Relaxed point defects in Cs2TeCl6 (Fm-3m)

Each is one defect in a periodic cell, named by the atoms that it adds and removes. Nearby atoms may have rearranged, and its site needn't be the most stable one. Unless it was free, the lattice is the bulk crystal's, which may come from another functional.

One interstitial H atom (Cl36Cs12HTe6, charge +1), relaxed in r2SCAN+rVV10:
55
Lattice="10.3763 -5.1882 5.1882 10.3763 5.1882 -5.1882 5.1882 10.3763 5.1882" pbc="T T T"
Te 10.33 5.188 -5.115
Cl 10.317 5.184 -2.596
Cs 12.905 7.929 -2.557
Cs 7.748 2.548 -2.531
Cl 18.308 -0.011 0.03
Cl 10.339 2.51 0.014
Cl 15.519 2.637 0.036
Cl 5.199 2.684 -0.004
Cl 7.74 5.219 0.005
Cl 12.947 5.167 0.037
Te 15.468 5.179 0.013
Cl 18.01 5.188 -0.032
Cl 15.479 7.708 0.011
Cl 10.358 7.862 -0.003
Cl 12.905 10.415 -0.001
Cl 2.878 0.011 0.105
Cl 15.517 13.039 0.058
H 3.891 0.005 1.207
Cl 5.033 0.004 2.352
Cl 15.502 5.19 2.43
Cl 5.19 5.221 2.543
Cl 10.352 10.401 2.543
Cs 12.986 -2.552 2.581
Cl 10.324 -0.054 2.564
Cl 15.596 0.032 2.62
Cs 12.894 2.531 2.608
Cs 7.764 2.614 2.588
Cs 18.149 2.646 2.647
Cl 10.352 5.168 2.644
Cl 20.711 5.228 2.625
Cs 7.787 7.762 2.58
Cs 12.89 7.81 2.601
Cs 18.151 7.809 2.591
Cl 15.511 10.339 2.644
Cl 20.78 10.36 2.569
Cs 18.097 12.819 2.655
Cl 10.301 -2.657 5.233
Cl 13.008 -0.002 5.167
Te 15.573 0.039 5.175
Cl 10.339 2.605 5.185
Cl 15.555 2.599 5.175
Cl 7.804 5.177 5.199
Te 10.362 5.153 5.187
Cl 12.917 5.16 5.156
Cl 18.171 5.237 5.192
Te 20.732 5.234 5.183
Cl 10.363 7.703 5.177
Cl 15.521 7.777 5.183
Cl 20.77 7.782 5.185
Cl 12.974 10.349 5.212
Te 15.519 10.33 5.201
Cl 18.082 10.338 5.206
Cs 12.964 2.571 7.731
Cs 12.945 7.766 7.735
Cl 15.576 5.189 7.911

One interstitial H atom (Cl36Cs12HTe6, charge -1), loosely relaxed in r2SCAN+rVV10:
55
Lattice="10.3763 -5.1882 5.1882 10.3763 5.1882 -5.1882 5.1882 10.3763 5.1882" pbc="T T T"
Cs 13.003 7.987 -2.803
Cl 10.399 5.176 -2.682
Cs 7.776 2.608 -2.604
Cl 10.478 2.489 -0.019
Cl 5.321 2.584 -0.011
Cl 15.545 2.643 -0.006
Te 5.303 5.178 -0.047
Cl 12.992 5.201 -0.034
Te 15.539 5.196 -0.016
Cl 18.1 5.197 -0.005
Cl 15.548 7.747 -0.032
Cl 10.462 7.881 -0.014
Cl 12.923 10.446 -0.029
Cl 15.571 12.962 -0.039
Cl 8.498 5.181 0.125
H 9.783 5.192 0.292
Cl 10.29 -0.034 2.474
Cl 15.665 -0.005 2.541
Cl 5.354 5.179 2.548
Cl 15.538 5.186 2.54
Cs 7.761 -2.598 2.602
Cl 5.177 0.019 2.624
Cs 7.78 2.592 2.583
Cs 18.142 2.563 2.615
Cs 7.785 7.813 2.594
Cs 12.986 7.81 2.569
Cs 18.128 7.776 2.595
Cl 15.58 10.348 2.564
Cl 10.389 10.406 2.59
Cl 20.714 10.386 2.601
Cs 18.147 12.989 2.57
Cl 10.582 5.188 2.701
Cl 20.633 5.219 2.689
Cs 13.024 -2.426 2.786
Cs 13.026 2.395 2.787
Te 15.565 10.317 5.149
Cl 23.369 10.292 5.123
Cl 13.018 10.365 5.128
Cl 10.248 -2.7 5.167
Cl 12.253 0.002 5.175
Cl 15.695 2.594 5.16
Cl 10.297 2.707 5.238
Cl 7.845 5.245 5.161
Te 20.734 5.254 5.209
Cl 10.402 7.799 5.217
Cl 15.545 7.772 5.182
Cl 20.734 7.781 5.175
Cl 18.118 10.309 5.198
Cl 7.721 10.402 5.155
Te 10.394 5.218 5.26
Cl 12.943 5.174 5.317
Cl 18.192 5.227 5.255
Cs 13.052 2.381 7.595
Cl 15.559 5.193 7.789
Te 15.531 5.155 10.32

One interstitial H atom (Cl36Cs12HTe6, atomic moments summing to 0.7 μB), loosely relaxed in r2SCAN+rVV10:
55
Lattice="10.3763 -5.1882 5.1882 10.3763 5.1882 -5.1882 5.1882 10.3763 5.1882" pbc="T T T"
Cs 7.744 2.668 -2.661
Cl 10.361 5.184 -2.662
Cs 12.89 7.884 -2.551
Cl 12.996 5.208 -0.062
Cl 10.33 2.548 -0.021
Cl 5.205 2.687 -0.009
Cl 15.493 2.66 0.028
Cl 7.703 5.233 -0.011
Te 15.543 5.191 0.045
Cl 15.542 7.744 0.023
Cl 10.332 7.813 0.006
Cl 12.867 10.408 0.023
Cl 15.55 13.009 -0.01
Cl 18.08 5.171 0.102
Cl 3.137 0.002 0.329
H 4.218 0.004 1.126
Cl 10.303 -0.015 2.543
Cs 18.159 2.507 2.544
Cl 15.488 5.184 2.52
Cl 20.684 10.352 2.529
Cs 12.924 -2.58 2.615
Cl 5.44 -0.004 2.571
Cs 7.789 2.639 2.574
Cs 12.894 2.565 2.598
Cl 5.158 5.208 2.57
Cl 10.364 5.177 2.612
Cl 20.699 5.202 2.642
Cs 7.739 7.774 2.601
Cs 12.908 7.803 2.587
Cs 18.128 7.794 2.61
Cl 10.31 10.378 2.556
Cl 15.525 10.368 2.622
Cs 18.077 12.882 2.628
Cl 15.484 0.031 2.656
Cl 12.976 10.377 5.141
Cl 10.364 -2.629 5.178
Cl 12.969 0.022 5.216
Te 15.522 0.046 5.197
Cl 10.331 2.597 5.191
Cl 15.52 2.592 5.181
Te 10.347 5.148 5.177
Cl 12.899 5.144 5.19
Cl 7.793 5.183 5.16
Cl 18.134 5.157 5.175
Te 20.68 5.186 5.193
Cl 10.39 7.692 5.181
Cl 20.651 7.726 5.199
Cl 15.513 7.812 5.179
Te 15.512 10.366 5.177
Cl 18.078 10.361 5.201
Cl 23.058 10.371 5.176
Cs 12.938 2.641 7.849
Cl 15.551 5.182 7.79
Cs 12.975 7.675 7.835
Te 15.518 5.186 10.348
